Relaxed crystal structures

Fe8Ir (I4/mmm), relaxed in r2SCAN:
{"group": "I4/mmm", "cell": {"a": 8.709, "c": 2.894}, "sites": [["Fe", "8h", 0.33, 0.33, 0], ["Fe", "8i", 0.3355, 0, 0], ["Ir", "2a", 0, 0, 0]]}
